Relaxed surfaces of GdNiO3 (Pnma)

Miller indices refer to the conventional cell with roughly a = 5.5 Å, b = 7.5 Å, c = 5.2 Å. A slab's termination, or an adsorbate's site, needn't be the most stable one. Unless it was free, the lattice is the bulk crystal's, which may come from another functional.

A (031) slab (20 Gd, 20 Ni and 60 O atoms, net moment 160 μB), relaxed in r2SCAN with the first 34 atoms held:
100
Lattice="5.4658 0 0 0 17.4316 0 0 0 26.1129" pbc="T T F"
Ni 0 1.605 11.069
Ni 2.733 10.321 11.069
O 1.624 0.5 11.215
O 1.109 9.216 11.215
O 4.356 0.047 11.43
O 2.847 5.196 11.433
O 3.842 8.762 11.43
O 5.352 13.912 11.433
Gd 5.123 4.707 11.666
Gd 3.076 13.423 11.666
Ni 0 7.951 12.195
Ni 2.733 16.667 12.195
Gd 2.39 2.479 12.724
Gd 0.343 11.195 12.724
O 0.114 1.99 12.957
O 1.624 7.14 12.96
O 2.619 10.706 12.957
O 1.109 15.856 12.96
O 4.356 6.687 13.175
O 3.842 15.402 13.175
Ni 2.733 5.581 13.321
Ni 0 14.297 13.321
O 1.109 4.476 13.467
O 1.624 13.191 13.467
O 2.847 0.456 13.686
O 3.842 4.022 13.682
O 5.352 9.172 13.686
O 4.356 12.738 13.682
Gd 3.076 8.683 13.918
Gd 5.123 17.399 13.918
Ni 0 3.211 14.447
Ni 2.733 11.927 14.447
Gd 0.343 6.455 14.977
Gd 2.39 15.171 14.977
Ni 2.572 8.394 7.933
Ni 0.161 17.11 7.933
O 0.891 7.948 8.289
O 1.842 16.663 8.289
O 2.609 2.798 8.377
O 0.124 11.514 8.377
Gd 0.435 3.352 8.459
Gd 2.298 12.068 8.459
O 3.952 7.574 8.773
O 4.246 16.29 8.773
O 1.532 5.371 8.868
Ni 5.425 6.416 8.866
O 1.201 14.087 8.868
Ni 2.774 15.132 8.866
O 5.352 1.242 8.957
O 2.846 9.957 8.957
O 4.464 4.849 9.249
O 3.734 13.565 9.249
Gd 3.062 0.85 9.45
Gd 5.137 9.566 9.45
Ni 2.772 4.047 9.855
Ni 5.427 12.763 9.855
Gd 2.42 7.16 10.525
Gd 0.313 15.876 10.525
O 1.105 3.171 10.646
O 1.628 11.887 10.646
O 0.151 6.747 10.777
O 2.582 15.463 10.777
O 3.861 2.708 10.887
O 4.337 11.424 10.887
O 1.604 2.411 15.201
O 1.129 11.127 15.201
O 2.604 5.941 15.281
O 0.129 14.656 15.281
O 4.382 1.928 15.407
O 3.817 10.644 15.407
Ni 2.711 0.844 15.551
Ni 0.021 9.559 15.551
O 1.624 8.413 15.711
O 1.109 17.129 15.711
O 5.302 4.452 15.851
O 4.333 7.988 15.949
O 2.896 13.167 15.851
O 3.866 16.704 15.949
Gd 3.006 3.9 16.423
Gd 5.192 12.615 16.423
Ni 2.71 7.16 16.743
Ni 0.023 15.876 16.743
Gd 0.323 1.744 17.257
Gd 2.41 10.46 17.257
O 2.643 1.25 17.356
O 1.037 6.415 17.364
O 0.09 9.966 17.356
O 1.696 15.131 17.364
Ni 0.04 4.792 17.658
O 3.927 5.981 17.7
Ni 2.693 13.507 17.658
O 4.272 14.697 17.7
O 1.397 3.691 17.954
O 1.336 12.407 17.954
O 4.446 3.397 18.067
Gd 5.074 7.951 18.149
O 3.753 12.113 18.067
Gd 3.124 16.667 18.149
O 2.848 8.402 18.179
O 5.35 17.118 18.179

A (130) slab (20 Gd, 20 Ni and 60 O atoms, net moment 164 μB), relaxed in r2SCAN:
100
Lattice="5.2482 0 0 0 18.0234 0 0 0 28.1558" pbc="T T F"
O 0.537 0.332 7.873
O 4.945 17.23 8.278
O 3.51 12.458 8.739
Gd 2.619 17.533 8.664
O 1.366 3.66 8.792
Ni 0.304 5.062 9.14
Ni 2.713 14.026 9.118
O 1.755 15.62 9.349
O 3.096 1.515 9.482
Gd 0.146 1.935 9.639
Gd 2.684 10.591 9.559
O 0.48 10.854 9.655
O 4.251 14.878 9.773
O 1.215 6.375 10.016
Ni 0.086 16.429 10.036
O 4.044 8.707 10.156
Ni 2.639 7.584 10.333
O 1.128 0.011 10.476
O 4.658 4.079 10.476
Gd 5.084 12.871 10.537
Gd 2.484 4.361 10.801
O 2.056 13.323 10.758
O 3.739 17.32 10.826
O 1.556 8.897 11.124
Ni 2.677 0.891 11.209
Ni 5.223 9.961 11.228
O 3.662 11.134 11.442
O 1.535 2.481 11.567
O 3.228 6.444 11.686
Gd 2.717 15.412 11.699
O 0.468 15.792 11.824
O 4.191 1.757 11.951
Gd 0.137 7.025 11.984
Ni 5.198 3.395 12.31
O 1.041 11.305 12.287
Ni 2.581 12.475 12.426
O 4.173 13.598 12.54
O 1.035 5.019 12.697
Gd 5.205 17.859 12.77
O 2.197 0.216 12.929
O 4.741 9.07 12.855
O 3.639 4.223 13.117
Gd 2.532 9.556 13.168
O 1.563 13.798 13.405
Ni 2.65 5.877 13.487
Ni 0.021 14.93 13.513
O 3.719 16.076 13.672
O 1.619 7.545 13.85
Gd 2.682 2.28 13.906
O 0.444 2.676 14.072
O 3.068 11.623 14.084
O 4.243 6.754 14.306
Gd 0.058 12.019 14.25
O 1.095 16.247 14.484
Ni 2.645 17.392 14.643
Ni 0.026 8.422 14.669
O 4.187 0.501 14.751
Gd 5.156 4.743 14.988
O 1.015 10.076 15.039
O 4.821 14.083 15.226
O 2.117 5.229 15.301
Gd 2.581 14.463 15.385
O 3.66 9.28 15.458
O 1.548 0.7 15.616
Ni 5.205 1.824 15.729
Ni 2.574 10.904 15.846
O 3.666 2.994 15.869
Gd 2.761 7.274 16.171
O 1.566 12.541 16.205
O 3.092 16.531 16.332
O 0.604 7.854 16.47
Gd 0.093 16.91 16.456
O 4.159 11.818 16.589
O 1.038 3.165 16.714
Ni 2.599 4.337 16.928
Ni 0.053 13.408 16.946
O 4.18 5.402 17.032
O 1.115 15.003 17.33
O 4.68 0.976 17.398
Gd 5.108 9.938 17.355
Gd 2.46 1.428 17.619
O 2.034 10.22 17.679
O 3.752 14.287 17.68
Ni 0.015 6.715 17.823
O 1.42 5.592 18
O 3.839 7.924 18.139
Ni 2.71 15.893 18.119
O 1.627 17.444 18.383
O 3.104 3.445 18.501
Gd 2.77 12.364 18.517
Gd 0.06 3.708 18.597
O 0.472 12.784 18.674
O 4.38 16.702 18.807
Ni 0.088 0.273 19.038
Ni 2.928 9.236 19.016
O 0.886 1.84 19.416
O 3.99 10.639 19.364
Gd 5.243 14.79 19.491
O 2.321 15.092 19.878
O 3.161 13.967 20.283

A (112) slab (20 Gd, 20 Ni and 60 O atoms, net moment 160 μB), relaxed in r2SCAN with the first 36 atoms held:
100
Lattice="9.2653 0 0 -2.8166 10.2692 0 0 0 26.9351" pbc="T T F"
O 6.076 2.759 11.425
O 1.786 0.375 11.563
O 5.867 5.519 11.557
Gd 0.304 8.407 11.567
Gd 1.308 2.797 11.85
O 0.681 6.123 11.782
O 6.972 0.283 12.201
Ni 7.653 2.126 12.34
Ni 6.245 7.261 12.34
O -0.931 3.969 12.479
Gd 4.733 1.456 12.83
O 2.543 8.399 12.897
O 4.255 3.878 13.117
Gd 2.92 6.115 13.113
O 6.623 9.003 13.122
O -0.035 1.493 13.255
O -1.577 6.47 13.348
Ni 1.408 0.23 13.468
Ni 0 5.364 13.468
O 1.577 4.258 13.587
O 0.035 9.235 13.68
O 2.643 1.725 13.813
Gd 6.345 4.614 13.822
O 5.01 6.85 13.819
O 6.722 2.329 14.038
Gd 4.532 9.272 14.105
O 0.931 6.759 14.457
Ni 3.02 3.467 14.595
Ni 1.612 8.602 14.595
O 5.11 0.176 14.734
Gd -1.308 7.932 15.085
O -0.681 4.606 15.153
O 1.031 0.085 15.372
Gd -0.304 2.321 15.368
O 3.398 5.21 15.378
O 3.189 7.969 15.51
O 3.419 7.747 7.536
Ni 6.653 4.528 8.116
O 7.623 3.012 8.235
O 4.202 1.097 8.536
O 2.613 5.72 8.496
Gd 1.858 9.046 8.469
O 6.717 6.211 8.733
Gd 2.959 3.499 8.791
O 6.265 8.667 8.858
O 1.576 1.673 9.027
Ni -0.01 2.614 9.053
O 5.104 4.026 9.107
O 0.036 6.549 9.148
Ni -1.458 7.743 9.064
Gd 4.559 6.927 9.313
O -0.241 9.19 9.361
Gd 6.146 1.753 9.484
O 3.807 9.801 9.544
O 0.92 4.125 9.931
Ni 2.951 0.765 10.005
Ni 1.62 5.945 10.047
O 2.231 7.749 10.252
O 8.521 1.858 10.645
Gd -1.248 5.313 10.637
Gd 6.163 9.831 10.727
O 3.411 2.554 10.829
O 3.192 5.348 10.938
O 4.449 0.028 11.036
O -1.766 7.621 10.971
Ni 4.645 4.083 11.168
Ni 3.211 9.154 11.245
O 4.804 8.045 11.343
Ni 6.009 1.586 15.723
O 4.459 2.714 15.672
Ni 4.655 6.698 15.694
O 7.546 0.439 15.934
O 6.139 5.521 15.903
Gd 3.119 0.818 15.986
O 1.823 3.023 16.001
O 5.86 8.218 16.061
O 0.693 8.861 16.287
Gd 1.339 5.53 16.515
O 6.952 2.985 16.737
Ni 7.731 4.806 16.897
Ni 6.256 9.946 16.926
O -0.907 6.617 16.972
Gd 4.854 4.282 17.463
Gd 3.025 8.691 17.549
O 0.014 1.496 17.578
O 4.249 6.578 17.564
O 5.193 0.663 17.707
O 0.188 4.107 17.772
Ni -0.026 8.069 17.791
Ni 1.422 2.654 17.916
O -1.575 9.008 17.897
O 2.539 1.201 18.14
O 1.506 7.189 18.147
Gd 6.29 7.29 18.183
Gd 7.191 1.55 18.45
O 6.736 5.14 18.44
O 4.994 9.498 18.412
O 2.943 3.519 18.599
Ni 4.025 1.942 18.652
O 5.442 2.769 19.224

A (210) slab (16 Gd, 16 Ni and 48 O atoms, net moment 128 μB), relaxed in r2SCAN:
80
Lattice="5.2482 0 0 0 15.9298 0 0 0 25.6479" pbc="T T F"
O 1.736 5.335 8.034
O 0.936 12.981 7.976
O 3.02 14.743 7.971
Ni 2.816 0.593 8.113
O 4.849 6.919 8.16
O 4.004 1.842 8.509
Gd 2.692 7.333 8.647
Gd 0.04 14.864 8.679
O 3.649 9.568 8.753
Ni 0.171 5.492 9
Ni 2.492 13.22 8.957
Gd 5.204 11.18 9.14
O 1.36 0.941 9.195
Gd 2.668 3.652 9.243
O 1.191 9.172 9.398
O 0.495 3.681 9.691
O 2.101 11.568 9.795
O 4.134 13.247 9.945
Ni 5.144 1.847 10.136
O 3.772 5.462 10.083
Ni 2.662 9.832 10.275
O 1.522 14.199 10.422
O 1.132 6.281 10.472
O 4.638 15.92 10.659
O 3.146 8.075 10.793
O 3.641 2.583 11.1
O 4.238 10.552 11.15
Gd 2.436 0.229 11.239
Gd 0.141 8.236 11.213
Ni 5.181 14.248 11.528
Ni 2.674 6.337 11.564
O 1.022 2.077 11.84
Gd 5.196 4.425 11.814
O 1.636 10.079 11.939
Gd 2.691 12.375 11.853
O 2.197 4.586 12.278
O 0.455 12.58 12.342
O 4.248 6.374 12.683
O 3.632 14.32 12.653
Ni 2.627 2.799 12.795
Ni 0.003 10.793 12.853
O 1.624 7.217 12.965
O 1.008 15.201 12.995
O 3.079 1.011 13.306
O 4.821 9.005 13.37
O 4.26 3.512 13.709
Gd 0.067 1.216 13.795
Gd 2.572 9.166 13.834
O 3.646 11.514 13.808
Ni 0.05 7.254 14.084
Ni 2.556 15.273 14.12
Gd 2.765 5.355 14.434
Gd 5.06 13.362 14.409
O 1.614 3.039 14.498
O 1.017 11.008 14.548
O 0.522 5.516 14.855
O 2.014 13.601 14.989
O 3.757 7.31 15.176
O 4.146 15.322 15.226
Ni 0.038 3.759 15.373
Ni 2.519 11.744 15.512
O 1.148 8.129 15.565
O 1.51 0.344 15.703
O 4.725 2.023 15.853
O 3.12 9.91 15.957
O 3.816 4.419 16.25
Gd 0.044 9.939 16.405
Gd 2.58 2.412 16.508
O 3.984 12.65 16.453
Ni 2.795 8.099 16.648
Ni 5.116 0.371 16.691
O 1.025 4.023 16.894
Gd 0.068 6.258 17.001
Gd 2.664 14.657 16.969
O 1.38 11.749 17.139
O 2.225 6.672 17.487
Ni 0.192 12.998 17.535
O 4.36 8.256 17.614
O 3.56 0.61 17.672
O 0.395 14.778 17.677
